Relaxed structures from a DFT study of Ti at the coincidence interface of Ru(0001) with N-terminated wurtzite AlN(000-1)

They can include metastable forms and reference structures, such as a clean host or a free molecule. Learned potentials proposed many of the starting structures, and made any amorphous part.

A slab (Al36N36Ru83Ti, net moment 1.7 μB), relaxed in r2SCAN with the first 30 atoms held:
156
Lattice="8.1129 4.684 0 -8.1129 4.684 0 0 0 36.14" pbc="T T F"
N 0.907 1.561 13.848
N -1.787 3.129 13.848
N 3.621 3.129 13.848
N -4.502 4.696 13.848
N 0.906 4.696 13.848
N 6.315 4.696 13.848
N -1.798 6.245 13.848
N 3.611 6.245 13.848
N 0.917 7.813 13.848
Al -2.706 1.585 14.47
Al 2.703 1.585 14.47
Al -5.38 3.128 14.47
Al 0.029 3.128 14.47
Al -2.706 4.672 14.47
Al 2.702 4.672 14.47
Al -0.001 6.269 14.47
Al -2.675 7.812 14.47
Al -0.002 9.356 14.47
Ru -3.597 3.128 16.94
Ru 1.811 3.128 16.94
Ru -0.893 7.812 16.94
Ru 0.455 0.797 16.967
Ru -0.9 3.12 16.967
Ru 4.509 3.12 16.967
Ru -4.939 5.469 16.967
Ru -2.249 5.481 16.967
Ru 0.47 5.468 16.967
Ru 3.16 5.481 16.967
Ru 5.879 5.468 16.967
Ru 1.804 7.804 16.967
Ti 1.814 3.129 5.45
N 0.19 3.129 6.347
N 2.64 1.71 6.356
N 2.64 4.547 6.357
N -2.689 1.555 6.522
N -8.105 4.683 6.542
N -2.689 4.702 6.522
N 0.008 6.258 6.543
N -5.413 3.129 6.607
N -2.669 7.812 6.591
Al -1.838 3.129 6.888
Al -4.454 4.728 6.917
Al 6.34 4.691 6.916
Al -1.772 6.25 6.916
Al 3.659 6.213 6.917
Al 0.826 7.812 6.96
Al 0.838 1.441 7.111
Al 3.757 3.129 7.119
Al 0.838 4.816 7.111
N -1.754 3.128 8.86
N -4.528 4.712 8.86
N 6.319 4.689 8.938
N 3.585 6.229 8.86
N -1.794 6.252 8.938
N 0.923 7.813 8.935
N 0.919 1.582 8.962
N 3.6 3.129 8.967
N 0.919 4.675 8.962
Al -2.689 1.568 9.384
Al -5.404 3.129 9.437
Al -2.689 4.689 9.384
Al -0.001 3.128 9.502
Al 2.712 4.695 9.506
Al -5.401 6.246 9.506
Al -0.003 6.267 9.45
Al -2.667 7.812 9.453
Al -0.003 9.358 9.45
N -2.703 1.577 11.346
N -2.703 4.68 11.346
N 0.01 0.005 11.382
N -5.389 3.129 11.365
N 0.007 3.128 11.4
N 5.418 3.129 11.385
N 2.714 4.692 11.4
N -5.399 6.249 11.4
N 0.01 6.252 11.382
Al 0.904 1.559 11.937
Al -1.804 3.129 11.919
Al 3.626 3.129 11.937
Al -4.491 4.685 11.928
Al 0.904 4.698 11.937
Al 6.313 4.699 11.909
Al -1.8 6.242 11.909
Al 3.622 6.256 11.928
Al 0.917 7.813 11.918
Ru -0.892 1.567 19.046
Ru 1.835 1.573 19.038
Ru -4.957 3.887 19.043
Ru -2.26 3.928 19.044
Ru 0.454 3.886 19.038
Ru 3.147 3.927 19.038
Ru 5.861 3.888 19.044
Ru -3.596 6.251 19.046
Ru -0.87 6.255 19.043
Ru 1.812 6.251 19.046
Ru 4.54 6.255 19.043
Ru 0.445 8.611 19.043
Ru 0.467 0.795 21.159
Ru -3.597 3.129 21.159
Ru -0.9 3.129 21.158
Ru 1.812 3.129 21.175
Ru 4.506 3.13 21.159
Ru -4.946 5.463 21.159
Ru -2.24 5.479 21.164
Ru 0.464 5.462 21.159
Ru 3.169 5.477 21.159
Ru 5.873 5.463 21.164
Ru -0.892 7.812 21.159
Ru 1.803 7.812 21.163
Ru -0.892 1.567 23.319
Ru 1.813 1.567 23.305
Ru -4.949 3.906 23.304
Ru -2.249 3.909 23.304
Ru 0.457 3.908 23.305
Ru 3.162 3.91 23.305
Ru 5.869 3.907 23.305
Ru 1.811 6.249 23.32
Ru -3.598 6.252 23.32
Ru -0.892 6.253 23.305
Ru 4.518 6.253 23.305
Ru 0.456 8.593 23.304
Ru 0.47 0.789 25.444
Ru -3.597 3.129 25.438
Ru -0.883 3.136 25.444
Ru 4.508 3.136 25.445
Ru -4.961 5.475 25.443
Ru 0.456 5.46 25.444
Ru 3.166 5.457 25.444
Ru 5.87 5.473 25.45
Ru -0.893 7.813 25.437
Ru 1.812 3.129 25.45
Ru -2.247 5.469 25.45
Ru 1.812 7.811 25.45
Ru -0.875 1.577 27.57
Ru 1.814 1.61 27.588
Ru -4.946 3.9 27.574
Ru -2.252 3.915 27.574
Ru 0.498 3.89 27.587
Ru 3.128 3.889 27.589
Ru 5.882 3.915 27.574
Ru 1.814 6.236 27.569
Ru -3.609 6.261 27.569
Ru -0.898 6.259 27.574
Ru 4.528 6.26 27.574
Ru 0.46 8.584 27.574
Ru 0.461 0.745 29.601
Ru -3.596 3.13 29.612
Ru -0.928 3.15 29.601
Ru 4.555 3.151 29.601
Ru -4.947 5.432 29.601
Ru -2.253 5.478 29.621
Ru 0.427 5.491 29.601
Ru 3.203 5.493 29.602
Ru 5.882 5.479 29.622
Ru -0.89 7.814 29.612
Ru 1.814 7.801 29.621

A slab (Al36N36Ru83Ti, net moment 5.8 μB), relaxed in r2SCAN with the first 30 atoms held:
156
Lattice="8.1129 4.684 0 -8.1129 4.684 0 0 0 36.14" pbc="T T F"
N 0.907 1.561 13.848
N -1.787 3.129 13.848
N 3.621 3.129 13.848
N -4.502 4.696 13.848
N 0.906 4.696 13.848
N 6.315 4.696 13.848
N -1.798 6.245 13.848
N 3.611 6.245 13.848
N 0.917 7.813 13.848
Al -2.706 1.585 14.47
Al 2.703 1.585 14.47
Al -5.38 3.128 14.47
Al 0.029 3.128 14.47
Al -2.706 4.672 14.47
Al 2.702 4.672 14.47
Al -0.001 6.269 14.47
Al -2.675 7.812 14.47
Al -0.002 9.356 14.47
Ru -3.597 3.128 16.94
Ru 1.811 3.128 16.94
Ru -0.893 7.812 16.94
Ru 0.455 0.797 16.967
Ru -0.9 3.12 16.967
Ru 4.509 3.12 16.967
Ru -4.939 5.469 16.967
Ru -2.249 5.481 16.967
Ru 0.47 5.468 16.967
Ru 3.16 5.481 16.967
Ru 5.879 5.468 16.967
Ru 1.804 7.804 16.967
N 0.009 0.006 6.501
N -2.696 4.69 6.501
N 2.713 4.69 6.501
N -2.696 1.567 6.647
N 2.713 1.567 6.647
N -5.4 3.128 6.647
N 0.008 3.128 6.647
N 5.417 3.128 6.647
N 0.008 6.251 6.647
Al 0.874 1.504 6.973
Al -1.83 3.191 6.973
Al 3.578 3.191 6.973
Al -4.427 4.69 6.973
Al 0.982 4.69 6.973
Al 6.391 4.69 6.973
Al -1.83 6.189 6.973
Al 3.578 6.188 6.973
Al 0.874 7.875 6.973
N 0.917 1.579 8.921
N -1.787 3.116 8.921
N 3.622 3.116 8.921
N -4.513 4.69 8.921
N 0.895 4.69 8.921
N 6.304 4.69 8.921
N -1.787 6.263 8.921
N 3.621 6.263 8.921
N 0.918 7.8 8.921
Al 0.008 0.005 9.428
Al -2.696 4.689 9.428
Al 2.712 4.689 9.428
Al -2.696 1.568 9.468
Al 2.713 1.568 9.468
Al -5.399 3.129 9.468
Al 0.009 3.128 9.467
Al 5.418 3.129 9.468
Al 0.008 6.252 9.468
N 0.008 0.004 11.363
N -2.697 1.569 11.384
N 2.712 1.569 11.384
N -5.398 3.129 11.384
N 0.011 3.129 11.384
N 5.419 3.129 11.384
N -2.697 4.688 11.363
N 2.712 4.688 11.363
N 0.008 6.253 11.384
Al 0.907 1.562 11.928
Al -1.792 3.131 11.928
Al 3.616 3.131 11.928
Al -4.498 4.693 11.928
Al 0.911 4.693 11.928
Al 6.32 4.693 11.928
Al -1.797 6.246 11.928
Al 3.611 6.246 11.928
Al 0.912 7.815 11.928
Ru 1.835 1.572 19.041
Ru -4.956 3.887 19.043
Ru -2.26 3.927 19.041
Ru 0.452 3.886 19.041
Ru 3.148 3.927 19.043
Ru 5.861 3.887 19.041
Ru -3.596 6.251 19.047
Ru -0.869 6.256 19.043
Ru 1.812 6.251 19.048
Ru 4.54 6.256 19.041
Ru 0.444 8.612 19.041
Ru -0.892 1.567 19.051
Ru 0.465 0.794 21.166
Ru -3.595 3.128 21.17
Ru -0.902 3.129 21.166
Ru 1.81 3.127 21.17
Ru 4.506 3.129 21.159
Ru -4.945 5.461 21.16
Ru -2.239 5.479 21.16
Ru 0.463 5.463 21.16
Ru 3.169 5.477 21.16
Ru 5.872 5.463 21.166
Ru -0.892 7.814 21.17
Ru 1.803 7.813 21.159
Ru -0.894 1.566 23.334
Ru 1.817 1.569 23.303
Ru -4.951 3.907 23.308
Ru -2.252 3.913 23.302
Ru 0.462 3.91 23.303
Ru 3.162 3.909 23.308
Ru 5.866 3.901 23.303
Ru -3.598 6.25 23.306
Ru 1.81 6.25 23.306
Ru -0.893 6.251 23.308
Ru 4.511 6.254 23.303
Ru 0.457 8.588 23.302
Ru 0.464 0.783 25.427
Ru -3.593 3.127 25.45
Ru -0.891 3.134 25.427
Ru 4.517 3.13 25.45
Ru -4.951 5.469 25.449
Ru -2.243 5.469 25.449
Ru 0.457 5.472 25.449
Ru 3.164 5.467 25.449
Ru 5.863 5.468 25.425
Ru -0.892 7.817 25.45
Ru 1.815 7.814 25.449
Ru 1.808 3.127 25.45
Ti -0.891 1.568 27.649
Ru 1.825 1.579 27.589
Ru -4.947 3.91 27.585
Ru -2.257 3.914 27.59
Ru 0.476 3.914 27.589
Ru 3.166 3.91 27.586
Ru 5.874 3.896 27.588
Ru -3.595 6.252 27.593
Ru -0.89 6.252 27.585
Ru 1.813 6.252 27.592
Ru 4.508 6.263 27.588
Ru 0.457 8.58 27.59
Ru 0.472 0.782 29.644
Ru -3.596 3.131 29.628
Ru -0.891 3.14 29.644
Ru 1.816 3.131 29.628
Ru 4.519 3.128 29.631
Ru -4.944 5.473 29.631
Ru -2.243 5.472 29.631
Ru 0.465 5.473 29.631
Ru 3.166 5.473 29.631
Ru 5.863 5.467 29.643
Ru -0.891 7.812 29.629
Ru 1.814 7.813 29.631
